Relaxed structures: amorphous Fe76B12Co12

A learned potential made each cell by melting and quenching, and DFT then relaxed it at 0 K.

A cell of the glass, with its volume free (12 B, 12 Co and 76 Fe atoms), relaxed in r2SCAN:
100
Lattice="10.3542 0 0 0 10.3542 0 0 0 10.3542" pbc="T T T"
Fe 7.94 2.317 0.125
Co 2.241 8.595 0.214
B 5.761 2.991 0.27
Fe 0.452 6.652 0.288
Fe 4.472 7.33 0.33
Fe 6.891 8.534 0.316
Fe 4.478 9.659 0.404
Fe 8.192 10.326 1.044
Fe 6.531 6.35 1.213
Fe 0.61 10.143 1.205
Fe 1.915 2.457 1.528
Fe 2.545 6.16 1.499
Fe 0.572 4.515 1.588
Fe 9.796 1.821 1.651
B 1.18 7.973 1.748
Fe 4.687 1.87 1.805
Co 3.652 4.047 1.816
Fe 8.794 5.944 1.835
Fe 6.221 4.046 1.927
Fe 9.354 8.223 1.942
B 5.394 8.058 1.991
Fe 8.577 3.687 2.127
Fe 2.962 0.249 2.238
Fe 5.931 10.04 2.319
Fe 3.3 8.304 2.403
Fe 7.152 1.747 2.639
Co 4.695 6.117 2.777
Fe 7.207 8.011 3.003
B 0.419 3.112 3.12
Fe 0.535 6.643 3.254
Fe 8.933 10.346 3.329
Fe 1.046 1.141 3.402
Fe 0.881 9.052 3.434
Fe 2.01 4.627 3.55
Fe 7.016 5.485 3.741
Fe 3.077 2.472 3.771
B 8.728 6.74 3.805
Fe 5.231 3.527 3.985
B 7.545 3.542 4.035
Fe 9.641 4.71 3.994
Fe 4.833 0.882 4.152
Fe 9.212 2.149 4.209
Fe 4.995 8.286 4.307
Fe 2.871 6.889 4.406
Fe 2.837 9.727 4.519
Co 6.846 9.885 4.62
Fe 9.083 8.516 4.864
Fe 6.906 1.893 5.12
Fe 0.408 0.084 5.335
Fe 0.873 2.972 5.288
Fe 4.906 5.652 5.302
Fe 7.041 7.178 5.427
Fe 0.979 5.436 5.743
Fe 2.98 4.161 5.797
Co 9.227 6.365 5.836
Fe 1.094 7.947 5.754
Fe 2.627 1.371 5.857
Co 8.896 3.686 5.968
B 3.386 8.391 5.963
Fe 8.494 0.418 6.172
Fe 4.676 2.516 6.246
Fe 6.587 4.055 6.185
Fe 4.688 10.011 6.295
B 6.673 9.167 6.517
Fe 2.822 6.645 6.907
Fe 5.141 7.633 6.876
B 6.209 5.923 7.031
Fe 2.118 9.821 7.028
Fe 0.121 1.506 7.24
Fe 6.447 1.064 7.338
Fe 9.893 9.157 7.27
Fe 0.194 3.865 7.719
B 2.052 4.894 7.716
Fe 4.245 4.809 7.784
Fe 8.264 5.32 7.835
Fe 7.885 7.842 7.79
Fe 2.387 2.637 7.894
Fe 8.232 2.777 8.105
Fe 0.227 6.188 8.091
B 6.332 4.688 8.227
Fe 4.119 0.852 8.317
Fe 1.286 8.138 8.534
Fe 3.643 8.694 8.54
Fe 5.55 2.897 8.612
Fe 5.953 9.322 8.57
Co 8.211 0.147 8.725
Fe 0.899 0.096 9.024
Fe 6.084 6.675 9.009
Fe 2.825 6.404 9.258
Fe 0.502 2.349 9.788
Fe 1.855 4.366 9.798
Fe 9.524 8.77 9.773
Co 8.453 6.707 9.911
Co 3.671 2.807 10.05
Co 7.157 4.514 10.041
Fe 9.527 4.458 9.976
B 9.583 0.752 10.146
Co 2.743 0.773 10.239
Fe 6.087 0.907 10.193
Co 4.703 4.987 10.274

A cell of the glass, with its volume free (12 B, 12 Co and 76 Fe atoms), relaxed in r2SCAN:
100
Lattice="10.3684 0 0 0 10.3684 0 0 0 10.3684" pbc="T T T"
Co 8.759 1.992 0.015
Co 9.155 6.93 0.031
Fe 4.64 1.487 0.219
Fe 0.361 0.293 0.395
Fe 6.586 2.911 0.361
B 5.265 7.033 0.431
Co 3.335 7.643 0.402
Fe 6.832 0.292 0.501
Co 1.76 4.234 0.479
Fe 8.374 4.41 0.941
Fe 2.237 1.993 1.167
Fe 8.955 9.082 1.178
Fe 4.274 3.731 1.254
Fe 2.98 10.021 1.25
Fe 0.962 8.169 1.422
Co 5.195 8.695 1.55
Fe 0.023 2.888 1.686
Fe 0.036 5.502 1.75
B 5.205 0.32 1.902
Fe 2.333 5.986 1.936
Fe 7.056 6.92 2.046
Fe 8.775 1 2.105
Fe 4.67 6.199 2.227
Fe 6.388 4.488 2.322
Fe 6.264 1.994 2.528
Co 9.433 7.458 2.829
Co 3.096 8.088 2.822
Fe 7.147 9.538 2.752
Fe 1.017 10.312 2.834
B 4.149 9.771 2.937
Fe 3.73 1.584 2.968
Fe 2.149 3.762 2.964
Fe 8.459 5.283 3.31
B 9.945 1.17 3.752
Fe 4.432 3.915 3.848
Fe 1.246 7.56 3.949
Fe 5.245 8.141 3.998
Fe 5.435 0.307 4.124
Fe 9.373 9.457 4.113
Fe 9.483 3.135 4.168
Fe 0.57 5.109 4.228
Co 3.165 5.911 4.272
Fe 7.89 1.274 4.381
Fe 6.991 3.549 4.428
Fe 1.358 2.055 4.493
B 5.362 2.232 4.508
Fe 7.659 7.499 4.457
Fe 2.824 9.904 4.513
Fe 5.924 5.776 4.574
Fe 9.801 7.013 5.377
Fe 7.116 9.623 5.394
Fe 3.591 1.716 5.627
Co 2.524 4.008 5.679
Fe 8.557 4.954 5.663
Fe 3.413 7.746 5.682
Fe 0.913 9.006 5.841
Fe 9.918 0.908 5.858
B 1.656 0.558 6.036
Fe 4.775 9.774 6.129
Fe 5.291 3.593 6.249
Fe 6.174 1.344 6.283
Fe 1.505 6.202 6.309
B 8.021 6.821 6.424
Fe 6.044 7.548 6.392
Fe 8.073 2.714 6.467
Fe 0.127 3.616 6.599
Fe 8.845 8.817 6.729
Fe 4.045 5.557 6.923
B 8.032 0.476 7.048
Fe 1.858 2.082 7.355
B 3.553 3.375 7.363
Fe 6.778 5.353 7.368
Fe 2.826 9.808 7.365
B 4.446 8.381 7.525
Fe 9.613 5.8 7.668
Fe 6.436 9.482 7.934
Fe 4.399 1.41 7.963
Fe 0.289 7.879 8.012
Fe 0.574 10.298 8.032
Fe 9.398 1.692 8.153
Co 1.828 4.652 8.204
Fe 2.787 7.267 8.167
Fe 7.804 7.337 8.4
Fe 6.835 1.401 8.683
Fe 7.845 3.647 8.705
Fe 5.248 6.983 8.723
Fe 5.295 3.714 8.776
Fe 8.621 9.77 9.116
B 8.278 5.501 9.273
Co 2.568 0.785 9.447
Co 3.157 3.072 9.389
Fe 0.819 2.412 9.506
Fe 4.501 9.415 9.468
Fe 10.067 4.429 9.642
Fe 1.897 8.97 9.623
Fe 3.657 5.5 9.929
Fe 1.172 6.471 9.938
B 10.289 8.663 9.944
Fe 6.446 5.48 10.216
Fe 6.855 8.298 10.292

A cell of the glass, with its volume free (12 B, 12 Co and 76 Fe atoms), relaxed in r2SCAN:
100
Lattice="10.3537 0 0 0 10.3537 0 0 0 10.3537" pbc="T T T"
Fe 2.188 1.354 0.139
Fe 6.552 9.627 0.139
Fe 8.285 3.95 0.339
B 6.67 5.187 0.314
Fe 0.121 2.564 0.369
Fe 6.727 7.235 0.543
B 8.523 2.003 0.948
Fe 0.784 9.915 0.858
Fe 4.352 7.993 0.978
B 5.459 1.271 1.135
Fe 2.621 6.221 1.071
Fe 0.568 7.508 1.067
Fe 8.704 8.83 1.067
Fe 5.671 3.518 1.24
Co 3.179 3.906 1.233
Fe 0.269 4.959 1.421
B 2.99 10.08 1.424
Co 7.354 0.611 1.974
Fe 3.651 1.69 1.995
B 7.356 2.768 2.11
Fe 5.134 5.767 2.055
Fe 7.517 5.182 2.242
Fe 5.158 9.822 2.221
Fe 9.666 0.834 2.369
Fe 1.415 2.967 2.515
Fe 8.999 6.96 2.494
Fe 2.521 8.42 2.513
Co 9.172 3.222 2.68
B 2.199 4.914 2.752
Fe 6.449 7.738 2.901
Fe 1.571 0.553 3.03
Fe 0.132 8.83 2.969
Co 5.687 1.886 3.107
Fe 4.106 3.867 3.37
Fe 1.044 6.572 3.374
Fe 8.147 9.352 3.49
Co 3.422 6.342 3.684
Fe 3.619 10.32 3.857
Fe 9.574 5.075 4.033
B 7.726 6.329 4.046
Fe 6.868 3.867 4.127
Fe 7.923 1.477 4.327
Fe 0.196 2.346 4.512
Fe 6.078 10.117 4.503
Fe 2.807 2.184 4.62
Fe 5.645 5.913 4.552
Fe 10.086 10.292 4.713
Fe 1.723 4.4 4.779
B 8.756 3.37 4.879
Fe 9.31 7.69 4.866
Fe 4.483 8.234 4.921
Fe 1.729 8.583 4.999
Fe 5.289 2.328 5.308
Co 6.924 7.844 5.383
Fe 4.03 4.413 5.653
Co 0.484 6.326 5.831
Fe 8.075 5.457 5.91
Fe 3.02 6.537 6.034
Fe 4.204 0.334 6.091
Fe 8.084 9.817 6.097
Fe 1.677 0.57 6.167
B 1.285 2.776 6.207
B 6.442 0.86 6.262
Fe 7.658 2.641 6.522
Fe 9.89 3.901 6.567
Fe 9.739 1.309 6.713
Fe 6.158 4.43 6.742
Fe 10.199 8.956 6.775
Fe 5.371 6.714 6.99
Fe 3.176 2.58 7.061
Fe 5.861 9.307 7.095
Fe 1.654 4.878 7.322
Co 3.574 8.673 7.279
Fe 1.505 7.676 7.611
Fe 9.467 6.436 7.719
Fe 5.342 1.841 7.803
B 8.188 4.354 7.808
Fe 4.163 4.563 8.024
B 9.145 10.074 8.093
Fe 7.335 0.579 8.162
Fe 3.037 0.472 8.273
Fe 1.061 2.449 8.285
Fe 7.752 8.399 8.607
Co 0.738 0.172 8.719
Fe 7.098 5.995 8.674
Fe 8.834 2.455 8.759
Co 3.25 6.642 8.769
Fe 6.44 3.741 9.035
Fe 10.048 4.475 9.104
Fe 5.163 8.037 9.072
Fe 10.094 8.453 9.289
Co 0.989 6.347 9.498
Fe 2.203 4.233 9.606
Fe 4.182 2.627 9.741
Fe 2.419 8.718 9.901
Fe 8.996 0.346 10.117
Fe 6.756 1.734 10.105
Fe 4.718 5.458 10.113
Fe 4.348 0.1 10.182
Co 8.893 6.401 10.338

A cell of the glass, with its volume free (12 B, 12 Co and 76 Fe atoms), relaxed in r2SCAN:
100
Lattice="10.356 0 0 0 10.356 0 0 0 10.356" pbc="T T T"
B 1.093 0.257 0.244
Co 7.792 1.046 0.151
Fe 0.983 6.28 0.168
Fe 7.354 5.032 0.345
Fe 3.668 0.149 0.389
B 6.599 2.682 0.42
Fe 9.743 4.453 0.522
Fe 8.886 6.956 0.508
B 6.627 7.065 0.485
Fe 3.019 7.529 0.726
Fe 7.509 8.984 0.713
Co 1.593 3.828 0.82
Fe 4.114 2.857 0.87
B 8.32 2.965 0.856
Fe 0.445 8.499 1.108
Fe 5.155 8.543 1.142
Fe 5.016 5.833 1.251
Fe 5.82 0.811 1.562
Fe 1.702 1.71 1.557
B 9.931 2.721 1.744
Fe 9.871 0.488 1.75
Co 2.862 5.483 1.992
B 7.874 0.032 2.13
Fe 6.129 3.758 2.066
B 3.585 1.319 2.25
Fe 2.266 9.744 2.166
Fe 9.774 6.32 2.538
Fe 7.08 6.706 2.475
Fe 8.473 4.182 2.65
Fe 8.919 8.567 2.632
Fe 7.793 1.934 2.701
Fe 1.665 7.403 2.906
Fe 0.594 4.311 2.992
Fe 2.927 3.32 3.056
Fe 4.322 7.46 3.196
Fe 6.621 9.114 3.227
Fe 4.478 10.109 3.238
Fe 0.321 1.823 3.455
Fe 4.941 2.228 3.568
Fe 5.162 5.151 3.749
B 0.678 6.193 4.133
Co 0.744 9.508 4.062
Fe 8.94 0.12 4.225
Fe 2.541 1.141 4.229
Fe 2.557 5.378 4.378
Co 2.989 8.9 4.534
Fe 8.061 5.455 4.562
Fe 6.622 0.794 4.696
Co 6.512 7.187 4.718
Fe 9.56 7.535 4.7
Fe 6.723 3.256 4.751
Fe 9.153 2.879 4.855
Fe 1.403 3.193 5.1
Fe 5.139 9.038 5.33
Fe 4.045 3.619 5.52
Fe 10.292 5.015 5.521
Co 4.134 6.609 5.596
Fe 1.67 7.375 5.648
Co 0.339 1.005 5.698
Fe 7.644 9.058 5.677
Fe 4.335 1.134 5.794
Fe 6.133 5.243 6.029
Fe 2.126 9.929 6.392
Fe 10.004 9.072 6.464
Fe 8.353 1.265 6.609
Fe 8.244 4.098 6.705
Fe 2.236 4.792 6.76
Fe 8.357 6.79 6.781
Fe 2.205 1.994 6.936
Fe 6.048 0.067 7.077
Fe 6.081 2.771 7.191
Fe 6.058 7.669 7.171
Fe 0.413 6.362 7.351
Fe 3.734 8.352 7.382
Fe 10.164 2.747 7.489
B 1.368 8.363 7.569
Fe 4.405 5.483 7.657
Co 8.159 9.472 8.027
Fe 0.582 0.354 8.213
Fe 3.791 0.39 8.195
Fe 3.84 3.111 8.181
Fe 6.816 5.347 8.255
B 7.196 1.038 8.468
Co 2.404 6.832 8.585
B 8.937 1.144 8.677
Fe 1.203 4.189 8.827
Fe 9.219 5.321 8.773
Fe 10.049 7.902 8.845
Fe 7.903 3.041 8.993
Co 7.533 7.435 9.04
Co 5.471 1.633 9.42
Fe 5.065 6.963 9.432
Fe 5.878 9.597 9.367
Fe 2.196 1.891 9.506
Fe 1.917 9.109 9.474
Fe 5.445 4.097 9.65
B 3.976 8.758 9.561
Fe 3.24 5.06 9.937
Fe 9.525 9.84 9.963
Fe 10.158 2.068 10.092
